Relaxed surfaces of In3Al5O12 (Ia-3d)

Miller indices refer to the conventional cell with roughly a = 12.0 Å. A slab's termination, or an adsorbate's site, needn't be the most stable one. Unless it was free, the lattice is the bulk crystal's, which may come from another functional.

A (100) slab with AlIn7O14 beyond the crystal's formula (Al76In52O194), relaxed in r2SCAN:
322
Lattice="16.7353 0 0 0 16.7353 0 0 0 26.7618" pbc="T T F"
O 0.409 3.567 7.198
O 9.121 3.897 7.199
O 8.898 9.107 7.547
In 10.243 2.28 7.644
O 12.084 11.798 7.569
O 3.548 12.07 7.593
In 1.911 2.25 7.654
O 0.935 8.814 7.683
In 10.487 10.449 7.663
In 2.169 10.504 7.718
O 9.139 0.422 7.771
O 0.4 0.658 7.782
O 3.724 3.413 7.787
O 11.943 3.736 7.809
O 5.651 9.381 8.321
O 15.308 11.557 8.31
O 3.209 15.301 8.338
O 13.974 0.9 8.399
O 6.835 3.106 8.39
O 11.576 6.882 8.36
O 9.402 14.015 8.357
O 1.13 5.75 8.473
O 7.813 5.983 8.619
O 4.845 6.642 8.605
Al 7.422 9.407 8.583
Al 13.551 11.489 8.598
Al 3.18 13.552 8.621
O 5.915 16.227 8.604
O 6.631 13.369 8.739
O 15.963 14.327 8.742
O 13.118 14.944 8.653
Al 15.704 1.081 8.761
Al 5.135 3.115 8.832
Al 8.348 4.213 8.844
Al 11.612 5.168 8.814
O 14.351 7.417 8.769
Al 9.398 15.737 8.812
Al 0.204 4.187 8.891
Al 1.158 7.464 8.864
O 13.533 9.763 8.903
O 7.503 11.108 8.948
In 5.34 11.539 8.94
O 1.472 13.429 8.905
In 1.009 15.64 8.916
In 7.345 1.097 9.016
In 3.197 5.272 9.013
In 9.486 7.29 8.955
In 15.661 9.399 8.979
In 11.474 13.572 9.002
In 13.421 2.883 9.06
Al 12.683 8.165 9.069
Al 4.373 8.325 9.145
Al 16.591 12.627 9.06
Al 8.321 12.712 9.081
Al 12.605 16.617 9.124
Al 4.212 16.65 9.101
O 11.646 1.499 9.25
O 15.595 2.862 9.2
O 2.634 0.88 9.251
O 11.032 9.191 9.28
O 0.83 10.962 9.305
O 9.994 11.719 9.306
O 3.385 9.956 9.37
O 9.116 2.525 9.503
O 5.069 1.536 9.628
O 1.648 3.385 9.563
O 10.014 5.091 9.584
O 2.741 7.496 9.631
O 10.991 15.767 9.574
O 12.913 4.851 10.045
O 7.82 8.377 9.965
O 13.179 12.53 9.996
O 4.224 13.162 10.005
O 4.851 4.324 10.104
In 6.334 6.218 10.137
O 16.684 7.845 10.087
O 8.212 16.021 10.109
O 16.029 16.711 10.124
In 6.281 14.762 10.244
In 14.605 14.719 10.253
Al 10.507 10.436 10.434
Al 2.178 2.044 10.497
Al 10.453 2.003 10.468
In 14.643 6.309 10.472
Al 2.082 10.488 10.467
O 16.388 4.928 10.593
O 7.669 4.423 10.67
O 12.771 7.787 10.846
O 5.024 8.122 10.791
O 16.176 12.733 10.819
O 8.197 13.115 10.833
O 4.416 16.002 10.786
O 13.231 16.517 10.825
O 9.887 7.384 11.218
O 5.293 11.067 11.189
O 1.495 15.606 11.176
O 7.326 1.466 11.3
O 13.61 2.669 11.322
O 2.684 5.2 11.293
O 15.597 9.851 11.261
O 11.069 13.532 11.264
O 2.461 11.803 11.548
O 10.07 0.749 11.615
O 0.876 1.616 11.582
O 10.985 3.268 11.551
O 1.637 9.292 11.644
O 9.216 10.11 11.56
O 11.815 10.772 11.553
O 3.4 2.481 11.68
Al 7.337 3.151 11.829
In 9.438 5.206 11.754
Al 0.998 5.261 11.787
Al 8.384 8.402 11.769
Al 12.589 12.509 11.802
Al 4.176 12.569 11.792
In 5.236 1.042 11.936
Al 4.207 4.199 11.903
Al 12.558 4.199 11.936
In 3.208 7.273 11.948
Al 0.015 8.384 11.901
Al 5.281 9.435 11.882
Al 15.704 11.477 11.931
Al 3.118 15.646 11.893
In 11.495 15.671 11.936
Al 8.363 16.691 11.893
Al 16.722 16.733 11.859
Al 13.635 1.029 11.985
In 15.634 3.206 12.007
Al 11.478 7.332 11.952
Al 9.456 13.547 11.964
O 7.531 6.748 12.105
In 13.59 9.377 12.088
In 7.289 11.6 12.053
In 0.975 13.615 12.056
O 13.43 14.171 12.148
O 4.97 5.864 12.222
O 5.824 13.392 12.202
O 15.916 15.075 12.226
O 14.2 5.033 12.323
O 15.083 7.53 12.286
O 6.708 15.885 12.251
O 5.716 3.206 12.511
O 11.504 5.659 12.45
O 1.032 6.893 12.46
O 6.921 9.442 12.503
O 14.065 11.557 12.532
O 3.16 14.024 12.534
O 15.281 1.047 12.582
O 9.375 15.191 12.563
O 8.599 3.535 13.011
O 0.615 4.037 12.994
O 3.466 0.125 13.099
O 12.365 0.678 13.12
O 4.038 9.035 13.053
O 11.841 8.523 13.185
O 0.161 11.804 13.18
O 9.074 12.347 13.184
Al 6.291 6.3 13.269
In 2.092 2.006 13.381
In 10.46 2.092 13.381
In 10.46 10.439 13.381
In 2.092 10.509 13.381
Al 6.27 14.622 13.395
Al 14.649 14.622 13.367
Al 14.628 6.3 13.493
O 8.554 0.678 13.642
O 9.078 8.523 13.577
O 4.023 11.804 13.582
O 11.845 12.347 13.578
O 0.717 0.125 13.663
O 0.146 9.035 13.709
O 12.321 3.535 13.751
O 3.568 4.037 13.768
O 5.638 1.047 14.18
O 6.855 11.557 14.23
O 1.024 14.024 14.228
O 11.544 15.191 14.199
O 15.203 3.206 14.251
O 9.415 5.659 14.312
O 3.152 6.893 14.302
O 13.998 9.442 14.259
O 6.719 5.033 14.439
O 15.949 5.864 14.54
O 5.837 7.53 14.475
O 5.003 15.075 14.535
O 14.212 15.885 14.511
O 15.096 13.392 14.56
O 7.489 14.171 14.614
O 13.388 6.748 14.657
In 7.329 9.377 14.674
In 13.63 11.6 14.709
In 3.209 13.615 14.706
Al 7.284 1.029 14.777
In 15.683 1.042 14.826
In 5.286 3.206 14.755
Al 8.361 4.199 14.826
In 0.976 7.273 14.814
Al 9.441 7.332 14.81
Al 5.215 11.477 14.831
Al 11.463 13.547 14.798
In 9.424 15.671 14.826
Al 13.582 3.151 14.933
Al 16.712 4.199 14.859
Al 4.168 8.384 14.861
Al 15.639 9.435 14.88
Al 1.066 15.646 14.869
Al 4.197 16.733 14.902
Al 12.556 16.691 14.869
In 11.481 5.206 15.008
Al 3.186 5.261 14.975
Al 12.536 8.402 14.993
Al 8.331 12.509 14.96
Al 0.008 12.569 14.97
O 10.849 0.749 15.147
O 0.784 2.481 15.081
O 2.547 9.292 15.118
O 3.308 1.616 15.18
O 9.934 3.268 15.211
O 11.704 10.11 15.202
O 9.104 10.772 15.209
O 1.723 11.803 15.214
O 7.31 2.669 15.44
O 13.593 1.466 15.462
O 1.5 5.2 15.469
O 11.032 7.384 15.544
O 5.322 9.851 15.501
O 9.85 13.532 15.498
O 15.627 11.067 15.573
O 2.689 15.606 15.586
O 8.148 7.787 15.916
O 4.743 12.733 15.943
O 12.722 13.115 15.929
O 7.688 16.517 15.937
O 15.895 8.122 15.971
O 16.503 16.002 15.976
O 13.25 4.423 16.092
O 4.531 4.928 16.169
Al 2.005 2.044 16.265
Al 10.466 2.003 16.294
In 6.276 6.309 16.29
Al 10.412 10.436 16.327
Al 2.101 10.488 16.295
In 6.314 14.719 16.509
In 14.638 14.762 16.518
In 14.586 6.218 16.624
O 4.89 16.711 16.638
O 16.068 4.324 16.658
O 8.006 4.851 16.717
O 4.235 7.845 16.674
O 12.707 16.021 16.653
O 13.099 8.377 16.796
O 7.741 12.53 16.766
O 16.696 13.162 16.757
O 15.85 1.536 17.134
O 1.443 7.496 17.131
O 2.536 3.385 17.199
O 10.905 5.091 17.177
O 9.928 15.767 17.188
O 11.804 2.525 17.259
O 0.798 9.956 17.392
O 1.55 0.88 17.511
O 9.273 1.499 17.512
O 9.888 9.191 17.482
O 3.353 10.962 17.457
O 10.925 11.719 17.456
O 5.324 2.862 17.562
Al 16.546 8.325 17.617
Al 8.314 16.617 17.638
In 13.574 1.097 17.746
In 7.499 2.883 17.702
In 0.987 5.272 17.749
Al 8.236 8.165 17.693
Al 4.328 12.627 17.702
Al 12.598 12.712 17.681
Al 16.707 16.65 17.661
In 11.433 7.29 17.807
In 5.258 9.399 17.783
O 13.417 11.108 17.814
In 15.58 11.539 17.822
In 9.445 13.572 17.76
In 3.175 15.64 17.846
Al 15.784 3.115 17.93
Al 3.98 4.187 17.871
Al 12.571 4.213 17.918
Al 9.307 5.168 17.948
Al 3.026 7.464 17.898
O 7.386 9.763 17.859
O 2.712 13.429 17.857
Al 11.521 15.737 17.949
Al 5.215 1.081 18.001
O 6.568 7.417 17.993
O 14.289 13.369 18.023
O 4.957 14.327 18.02
O 13.106 5.983 18.143
Al 1.003 13.552 18.141
O 7.801 14.944 18.109
O 16.074 6.642 18.157
Al 13.497 9.407 18.178
Al 7.368 11.489 18.164
O 15.004 16.227 18.158
O 3.054 5.75 18.288
O 6.946 0.9 18.363
O 14.084 3.106 18.372
O 9.343 6.882 18.402
O 15.268 9.381 18.441
O 11.517 14.015 18.405
O 0.975 15.301 18.423
O 5.611 11.557 18.452
O 11.78 0.422 18.991
O 3.784 0.658 18.98
O 0.46 3.413 18.975
O 8.976 3.736 18.953
In 2.015 10.504 19.044
In 2.273 2.25 19.108
In 10.676 2.28 19.118
O 3.249 8.814 19.078
In 10.432 10.449 19.099
O 12.021 9.107 19.214
O 8.835 11.798 19.193
O 0.636 12.07 19.169
O 3.775 3.567 19.563
O 11.799 3.897 19.563

A (100) slab with AlIn7O14 beyond the crystal's formula (Al76In52O194, net moment 4 μB), relaxed in r2SCAN:
322
Lattice="16.7353 0 0 0 16.7353 0 0 0 26.7618" pbc="T T F"
O 0.453 3.681 7.127
O 9.016 3.818 7.148
O 8.907 9.085 7.564
O 12.099 11.776 7.574
O 3.602 12.064 7.578
O 0.424 0.742 7.695
In 1.97 2.227 7.673
In 10.259 2.199 7.678
O 0.929 8.83 7.687
In 10.493 10.44 7.67
In 2.165 10.55 7.728
O 9.158 0.398 7.758
O 3.725 3.432 7.778
O 11.852 3.708 7.779
O 5.658 9.399 8.324
O 15.315 11.603 8.297
O 3.188 15.315 8.347
O 13.976 0.899 8.389
O 6.866 3.11 8.364
O 1.124 5.742 8.44
O 11.571 6.864 8.36
O 9.411 14.012 8.381
O 7.824 5.957 8.591
O 4.852 6.686 8.56
Al 7.427 9.394 8.6
Al 13.567 11.486 8.6
Al 3.193 13.553 8.593
O 13.096 14.923 8.628
O 5.904 16.199 8.583
Al 15.719 1.117 8.697
O 14.337 7.366 8.749
O 6.649 13.325 8.733
Al 5.153 3.136 8.831
Al 11.606 5.153 8.815
O 1.485 13.37 8.774
O 16.002 14.382 8.813
Al 9.406 15.732 8.843
Al 0.189 4.227 8.92
Al 8.336 4.217 8.917
In 9.48 7.266 8.943
Al 1.146 7.469 8.855
O 13.584 9.753 8.909
In 5.376 11.553 8.93
In 1.019 15.663 8.92
In 7.279 1.059 9.022
In 13.406 2.873 9.036
O 15.581 2.938 8.954
In 3.236 5.339 9
In 15.71 9.443 8.985
O 7.545 11.067 9.021
In 11.476 13.572 9.004
Al 12.703 8.153 9.062
Al 4.362 8.344 9.127
Al 8.327 12.692 9.098
Al 16.603 12.66 9.051
Al 12.616 16.583 9.13
Al 4.235 16.661 9.1
O 2.631 0.869 9.269
O 11.665 1.49 9.279
O 11.068 9.186 9.274
O 0.805 10.938 9.324
O 10.023 11.716 9.314
O 3.371 9.955 9.365
O 9.127 2.516 9.48
O 1.599 3.335 9.508
O 5.074 1.576 9.63
O 10.011 5.047 9.554
O 2.723 7.49 9.627
O 10.98 15.784 9.634
O 12.911 4.812 10.018
O 7.799 8.327 9.966
O 13.21 12.534 10.007
O 4.224 13.187 9.996
O 16.121 0.102 10.087
O 4.875 4.371 10.078
In 6.355 6.284 10.079
O 16.67 7.831 10.085
O 8.201 16.03 10.111
In 14.551 14.633 10.24
In 6.264 14.752 10.187
Al 10.534 10.425 10.433
Al 2.169 2.047 10.502
Al 10.447 1.995 10.481
In 14.648 6.319 10.473
Al 2.08 10.486 10.471
O 16.388 4.899 10.604
O 7.682 4.416 10.686
O 12.781 7.776 10.843
O 5.013 8.129 10.777
O 16.191 12.727 10.82
O 8.202 13.118 10.843
O 4.413 16.015 10.786
O 13.28 16.488 10.812
O 2.67 5.187 11.248
O 9.889 7.354 11.208
O 5.28 11.072 11.185
O 1.495 15.608 11.179
O 7.326 1.469 11.307
O 13.647 2.661 11.297
O 15.608 9.848 11.272
O 11.076 13.511 11.273
O 2.456 11.815 11.533
O 10.047 0.764 11.639
O 0.882 1.653 11.614
O 10.987 3.264 11.551
O 9.249 10.068 11.552
O 11.842 10.758 11.551
O 3.4 2.504 11.662
O 1.642 9.292 11.653
Al 16.726 0.022 11.846
Al 7.338 3.146 11.837
In 9.439 5.202 11.764
Al 1.003 5.262 11.795
Al 8.388 8.389 11.769
Al 12.594 12.496 11.817
Al 4.17 12.58 11.777
In 5.228 1.041 11.914
Al 4.201 4.219 11.869
Al 12.563 4.185 11.926
In 3.2 7.288 11.932
Al 11.483 7.323 11.943
Al 0.018 8.384 11.906
Al 5.281 9.439 11.873
Al 15.718 11.475 11.938
Al 3.119 15.655 11.893
In 11.494 15.666 11.927
Al 8.35 16.683 11.904
Al 13.657 1.013 11.964
In 7.269 11.614 12.042
Al 9.462 13.537 11.971
In 15.63 3.217 12.09
O 7.526 6.738 12.103
In 13.598 9.374 12.096
In 0.963 13.634 12.065
O 4.938 5.88 12.233
O 5.813 13.394 12.208
O 13.425 14.156 12.167
O 15.898 15.101 12.196
O 14.2 5.035 12.319
O 15.086 7.526 12.29
O 6.698 15.891 12.251
O 11.508 5.648 12.441
O 1.044 6.895 12.45
O 5.71 3.229 12.488
O 6.927 9.444 12.487
O 14.079 11.552 12.543
O 3.162 14.033 12.536
O 15.289 1.065 12.594
O 9.378 15.185 12.561
O 8.591 3.525 13.026
O 0.63 4.056 13.018
O 4.045 9.03 13.049
O 3.467 0.134 13.098
O 12.378 0.663 13.09
O 11.844 8.505 13.183
O 0.176 11.805 13.186
O 9.077 12.32 13.177
Al 6.279 6.298 13.259
In 2.092 2.034 13.381
In 10.46 2.083 13.381
In 10.46 10.424 13.381
In 2.092 10.528 13.381
Al 6.263 14.632 13.394
Al 14.656 14.632 13.368
Al 14.64 6.298 13.503
O 9.075 8.505 13.579
O 4.008 11.805 13.575
O 11.842 12.32 13.585
O 0.717 0.134 13.664
O 8.542 0.663 13.671
O 12.328 3.525 13.735
O 3.554 4.056 13.744
O 0.139 9.03 13.713
O 5.63 1.065 14.168
O 6.84 11.552 14.219
O 1.022 14.033 14.226
O 11.541 15.185 14.201
O 15.209 3.229 14.274
O 9.411 5.648 14.321
O 3.14 6.895 14.312
O 13.992 9.444 14.275
O 6.719 5.035 14.442
O 15.981 5.88 14.529
O 5.833 7.526 14.472
O 14.221 15.891 14.511
O 15.106 13.394 14.554
O 7.494 14.156 14.595
O 5.021 15.101 14.566
In 5.289 3.217 14.672
O 13.393 6.738 14.659
In 7.321 9.374 14.666
In 13.65 11.614 14.72
In 3.221 13.634 14.697
Al 7.262 1.013 14.798
In 15.691 1.041 14.848
Al 8.356 4.185 14.835
In 0.984 7.288 14.83
Al 9.436 7.323 14.819
Al 5.201 11.475 14.823
Al 11.457 13.537 14.791
In 9.425 15.666 14.835
Al 4.193 0.022 14.916
Al 13.581 3.146 14.925
Al 16.718 4.219 14.893
Al 4.166 8.384 14.855
Al 15.638 9.439 14.889
Al 8.326 12.496 14.945
Al 1.065 15.655 14.869
Al 12.569 16.683 14.857
In 11.48 5.202 14.998
Al 3.181 5.262 14.966
Al 12.531 8.389 14.993
Al 0.014 12.58 14.985
O 10.872 0.764 15.123
O 3.302 1.653 15.148
O 0.784 2.504 15.1
O 2.542 9.292 15.109
O 9.932 3.264 15.211
O 11.67 10.068 15.21
O 9.077 10.758 15.211
O 1.728 11.815 15.229
O 13.593 1.469 15.455
O 7.272 2.661 15.465
O 1.514 5.187 15.514
O 5.312 9.848 15.49
O 9.843 13.511 15.489
O 11.031 7.354 15.554
O 15.639 11.072 15.577
O 2.689 15.608 15.583
O 8.138 7.776 15.918
O 4.729 12.727 15.941
O 12.717 13.118 15.919
O 7.639 16.488 15.949
O 15.906 8.129 15.985
O 16.506 16.015 15.976
O 13.237 4.416 16.076
O 4.531 4.899 16.158
Al 2.015 2.047 16.26
Al 10.472 1.995 16.281
In 6.271 6.319 16.289
Al 10.385 10.425 16.329
Al 2.104 10.486 16.291
In 6.368 14.633 16.522
In 14.655 14.752 16.575
O 4.798 0.102 16.675
O 16.044 4.371 16.684
O 8.008 4.812 16.744
In 14.564 6.284 16.683
O 4.249 7.831 16.676
O 12.718 16.03 16.651
O 13.12 8.327 16.796
O 7.71 12.534 16.754
O 16.695 13.187 16.766
O 15.846 1.576 17.131
O 1.461 7.49 17.135
O 9.939 15.784 17.127
O 10.908 5.047 17.208
O 11.792 2.516 17.282
O 2.585 3.335 17.254
O 0.813 9.955 17.397
O 3.379 10.938 17.438
O 10.896 11.716 17.448
O 1.553 0.869 17.493
O 9.255 1.49 17.482
O 9.852 9.186 17.488
Al 16.557 8.344 17.634
Al 8.304 16.583 17.632
In 13.64 1.059 17.74
In 7.513 2.873 17.726
Al 8.216 8.153 17.7
O 13.374 11.067 17.741
Al 4.316 12.66 17.711
Al 12.592 12.692 17.663
Al 16.684 16.661 17.662
O 5.338 2.938 17.807
Al 3.995 4.227 17.842
Al 12.583 4.217 17.845
In 0.948 5.339 17.762
In 11.439 7.266 17.819
In 5.209 9.443 17.777
In 15.543 11.553 17.832
In 9.443 13.572 17.758
In 3.165 15.663 17.842
Al 15.766 3.136 17.931
Al 9.313 5.153 17.947
Al 3.038 7.469 17.907
O 7.335 9.753 17.853
O 4.918 14.382 17.949
Al 11.513 15.732 17.919
O 6.582 7.366 18.013
O 14.27 13.325 18.029
O 2.699 13.37 17.988
Al 5.2 1.117 18.064
O 7.823 14.923 18.134
O 13.095 5.957 18.171
O 16.067 6.686 18.201
Al 13.492 9.394 18.162
Al 7.352 11.486 18.162
Al 0.991 13.553 18.169
O 15.015 16.199 18.179
O 3.06 5.742 18.322
O 6.943 0.899 18.373
O 14.053 3.11 18.398
O 9.348 6.864 18.401
O 15.261 9.399 18.438
O 11.508 14.012 18.381
O 0.996 15.315 18.415
O 5.604 11.603 18.464
O 11.761 0.398 19.004
O 0.459 3.432 18.984
O 9.067 3.708 18.983
In 2.019 10.55 19.034
O 3.76 0.742 19.067
In 2.214 2.227 19.089
In 10.66 2.199 19.083
O 3.255 8.83 19.074
In 10.426 10.44 19.092
O 12.013 9.085 19.197
O 8.821 11.776 19.187
O 0.581 12.064 19.184
O 3.731 3.681 19.635
O 11.904 3.818 19.614

A (100) slab with AlIn7O14 beyond the crystal's formula (Al76In52O194), relaxed in r2SCAN:
322
Lattice="16.7353 0 0 0 16.7353 0 0 0 26.7618" pbc="T T F"
O 3.446 0.368 7.199
O 8.722 1.401 7.422
O 9.819 8.605 7.458
In 10.503 2.289 7.647
O 0.497 9.036 7.563
O 3.744 11.596 7.575
O 12.027 12.018 7.615
In 2.25 1.919 7.688
O 12.14 3.552 7.653
In 2.073 10.39 7.671
In 10.706 10.4 7.669
O 3.439 3.768 7.771
O 0.579 0.411 7.87
O 14.017 9.342 8.337
O 5.786 1.161 8.404
O 15.316 3.211 8.362
O 9.487 5.682 8.429
O 3.168 6.92 8.375
O 6.862 11.439 8.37
O 1.016 14.044 8.396
O 11.519 15.234 8.356
O 4.7 14.979 8.533
O 6.694 4.765 8.648
Al 15.776 9.369 8.607
Al 11.592 13.47 8.63
O 14.251 15.999 8.635
Al 7.526 1.243 8.73
Al 13.586 3.191 8.688
O 16.082 5.935 8.678
O 13.197 6.618 8.655
O 5.905 7.678 8.72
Al 5.111 11.46 8.725
O 14.997 13.309 8.739
Al 4.233 0.029 8.831
Al 3.154 5.188 8.796
Al 9.606 7.43 8.774
O 7.61 14.196 8.758
O 15.898 11.073 8.945
O 9.885 13.266 8.884
Al 0.975 15.757 8.893
In 15.604 1.041 8.961
In 5.211 3.137 9
In 1.075 7.287 9.026
In 13.742 11.499 8.971
Al 8.238 12.496 9.05
In 3.076 13.684 8.983
In 9.42 15.404 9.017
O 13.456 1.494 9.089
Al 16.651 4.239 9.119
In 11.54 5.256 9.083
In 7.186 9.408 9.122
Al 16.698 12.699 9.088
Al 12.577 16.607 9.054
O 10.977 0.851 9.177
O 0.915 2.677 9.243
Al 8.392 4.355 9.191
Al 4.212 8.222 9.168
Al 12.734 8.305 9.182
O 9.202 10.81 9.176
O 1.617 11.734 9.268
O 10.03 3.408 9.418
O 2.572 9.179 9.353
O 11.794 9.935 9.443
O 3.441 1.654 9.528
O 1.531 5.162 9.493
O 5.048 9.875 9.497
O 2.583 15.853 9.642
O 7.563 2.731 9.709
O 11.119 7.424 9.725
O 7.987 16.698 9.87
O 8.376 7.881 9.961
O 16.172 8.361 10.014
O 4.789 12.666 9.984
O 12.627 13.188 10.043
O 13.254 4.258 10.083
O 4.337 4.913 10.1
In 6.121 14.673 10.124
In 6.238 6.214 10.248
In 14.655 6.25 10.248
O 16.513 15.989 10.195
In 14.645 14.694 10.305
Al 10.568 2.039 10.433
Al 2.077 10.49 10.45
Al 10.419 10.466 10.44
Al 2.077 2.166 10.473
O 4.974 16.493 10.612
O 16.065 4.386 10.833
O 8.145 5.029 10.834
O 13.426 8.115 10.82
O 7.909 12.598 10.811
O 16.542 13.115 10.84
O 12.766 16.122 10.797
O 4.373 7.683 10.869
O 15.614 1.474 11.249
O 13.7 11.071 11.208
O 2.662 13.559 11.233
O 9.911 15.509 11.193
O 5.211 2.725 11.267
O 11.084 5.117 11.332
O 1.487 7.333 11.306
O 7.279 9.821 11.318
O 10.811 11.8 11.517
O 1.566 0.935 11.621
O 9.382 1.539 11.586
O 11.865 2.393 11.565
O 2.468 3.46 11.584
O 9.995 9.281 11.635
O 0.788 10.134 11.569
O 3.368 10.857 11.567
Al 5.265 1.037 11.769
Al 16.717 8.415 11.842
Al 4.173 12.572 11.804
Al 12.554 12.558 11.807
In 3.129 15.737 11.818
Al 8.408 16.7 11.752
In 7.271 3.209 11.902
Al 12.602 4.113 11.896
Al 4.181 4.211 11.89
In 1.038 5.225 11.945
Al 8.394 8.336 11.865
In 5.185 9.409 11.939
Al 13.657 9.436 11.922
Al 11.519 15.632 11.922
Al 16.702 16.716 11.946
Al 15.682 3.095 11.95
Al 9.452 5.226 11.964
Al 3.103 7.323 11.999
In 11.59 7.267 11.954
Al 7.346 11.444 11.968
Al 1.065 13.619 11.96
In 13.613 0.971 12.147
O 6.761 7.473 12.15
In 15.682 11.596 12.111
In 9.361 13.556 12.051
O 4.999 14.221 12.137
O 7.522 15.056 12.059
O 15.838 6.778 12.178
O 5.829 5.009 12.256
O 13.358 5.802 12.256
O 14.202 13.427 12.257
O 6.938 1.022 12.357
O 15.024 15.943 12.361
O 9.451 6.891 12.501
O 5.676 11.587 12.463
O 1.031 15.267 12.537
O 14.068 3.133 12.614
O 3.19 5.691 12.605
O 15.27 9.451 12.6
O 11.571 14.006 12.569
O 4.04 0.646 12.979
O 0.201 3.441 13.12
O 9.058 3.912 13.066
O 3.465 8.59 13.148
O 12.396 9.001 13.055
O 11.872 0.058 13.177
O 8.526 11.759 13.224
O 0.709 12.407 13.181
Al 6.288 14.651 13.269
In 10.46 2.031 13.381
In 2.092 2.131 13.381
Al 6.29 6.288 13.378
Al 14.63 6.288 13.384
In 2.092 10.487 13.381
In 10.46 10.458 13.381
O 12.394 11.759 13.538
Al 14.632 14.651 13.493
O 9.048 0.058 13.585
O 3.983 3.441 13.642
O 0.719 8.59 13.614
O 3.475 12.407 13.581
O 11.861 3.912 13.696
O 8.524 9.001 13.706
O 0.143 0.646 13.783
O 6.852 3.133 14.148
O 0.994 5.691 14.156
O 5.649 9.451 14.161
O 9.348 14.006 14.193
O 3.152 15.267 14.225
O 11.468 6.891 14.261
O 15.243 11.587 14.298
O 13.981 1.022 14.404
O 5.895 15.943 14.4
O 15.091 5.009 14.506
O 7.561 5.802 14.506
O 6.717 13.427 14.504
In 7.306 0.971 14.615
O 5.081 6.778 14.584
O 14.158 7.473 14.612
O 15.92 14.221 14.625
In 5.237 11.596 14.651
In 11.558 13.556 14.711
O 13.398 15.056 14.703
Al 5.237 3.095 14.811
In 3.146 5.225 14.817
Al 11.467 5.226 14.798
Al 1.081 7.323 14.763
In 9.329 7.267 14.808
Al 7.262 9.436 14.84
In 15.734 9.409 14.823
Al 13.573 11.444 14.794
Al 3.119 13.619 14.802
Al 9.4 15.632 14.84
Al 4.217 16.716 14.815
In 13.649 3.209 14.86
Al 8.317 4.113 14.866
Al 0.003 4.211 14.871
Al 12.525 8.336 14.897
Al 4.202 8.415 14.92
In 1.055 15.737 14.944
Al 15.654 1.037 14.993
Al 0.011 12.572 14.958
Al 8.365 12.558 14.955
Al 12.512 16.7 15.01
O 2.618 0.935 15.141
O 10.924 9.281 15.126
O 11.537 1.539 15.175
O 9.054 2.393 15.197
O 1.715 3.46 15.178
O 3.396 10.134 15.192
O 0.816 10.857 15.195
O 10.109 11.8 15.245
O 9.836 5.117 15.43
O 13.64 9.821 15.444
O 5.305 1.474 15.513
O 15.708 2.725 15.495
O 2.697 7.333 15.455
O 1.522 13.559 15.528
O 7.219 11.071 15.554
O 11.008 15.509 15.569
O 4.854 4.386 15.928
O 12.774 5.029 15.928
O 16.546 7.683 15.893
O 7.493 8.115 15.942
O 4.377 13.115 15.921
O 13.01 12.598 15.95
O 8.153 16.122 15.964
O 15.945 16.493 16.15
Al 10.351 2.039 16.329
Al 2.107 2.166 16.289
Al 2.107 10.49 16.312
Al 10.5 10.466 16.321
In 6.264 6.25 16.514
In 14.681 6.214 16.514
In 6.274 14.694 16.457
In 14.798 14.673 16.637
O 4.406 15.989 16.567
O 7.665 4.258 16.679
O 16.582 4.913 16.662
O 4.748 8.361 16.748
O 8.293 13.188 16.719
O 12.543 7.881 16.8
O 16.131 12.666 16.778
O 12.933 16.698 16.892
O 9.8 7.424 17.037
O 13.356 2.731 17.053
O 1.601 15.853 17.12
O 0.743 1.654 17.234
O 10.889 3.408 17.344
O 2.653 5.162 17.269
O 9.125 9.935 17.319
O 15.872 9.875 17.265
O 1.612 9.179 17.409
O 3.268 2.677 17.519
O 2.567 11.734 17.494
O 9.943 0.851 17.585
Al 4.268 4.239 17.643
Al 12.527 4.355 17.571
Al 16.707 8.222 17.594
Al 8.185 8.305 17.58
In 13.733 9.408 17.64
O 11.718 10.81 17.585
O 7.463 1.494 17.673
In 9.379 5.256 17.679
In 3.109 7.287 17.736
Al 12.681 12.496 17.712
Al 4.221 12.699 17.673
In 11.499 15.404 17.745
Al 8.342 16.607 17.708
In 5.315 1.041 17.801
In 15.708 3.137 17.762
O 5.021 11.073 17.817
In 7.177 11.499 17.79
In 1.108 13.684 17.779
Al 16.686 0.029 17.931
O 11.034 13.266 17.878
Al 3.209 15.757 17.869
Al 13.393 1.243 18.032
Al 1.03 5.188 17.966
Al 11.314 7.43 17.988
O 15.014 7.678 18.041
Al 15.808 11.46 18.036
O 5.922 13.309 18.023
O 13.31 14.196 18.004
Al 7.333 3.191 18.074
O 14.225 4.765 18.114
O 4.837 5.935 18.083
O 7.722 6.618 18.107
Al 9.327 13.47 18.132
O 6.668 15.999 18.127
Al 5.143 9.369 18.154
O 16.219 14.979 18.228
O 11.432 5.682 18.333
O 15.134 1.161 18.358
O 5.603 3.211 18.4
O 1.016 6.92 18.387
O 6.903 9.342 18.425
O 14.057 11.439 18.392
O 3.168 14.044 18.366
O 9.4 15.234 18.406
O 3.605 0.411 18.892
O 0.745 3.768 18.991
In 1.933 1.919 19.073
In 10.417 2.289 19.115
O 8.779 3.552 19.109
In 2.11 10.39 19.091
In 10.214 10.4 19.093
O 8.892 12.018 19.147
O 3.687 9.036 19.199
O 0.439 11.596 19.187
O 12.197 1.401 19.339
O 11.1 8.605 19.303
O 0.738 0.368 19.562
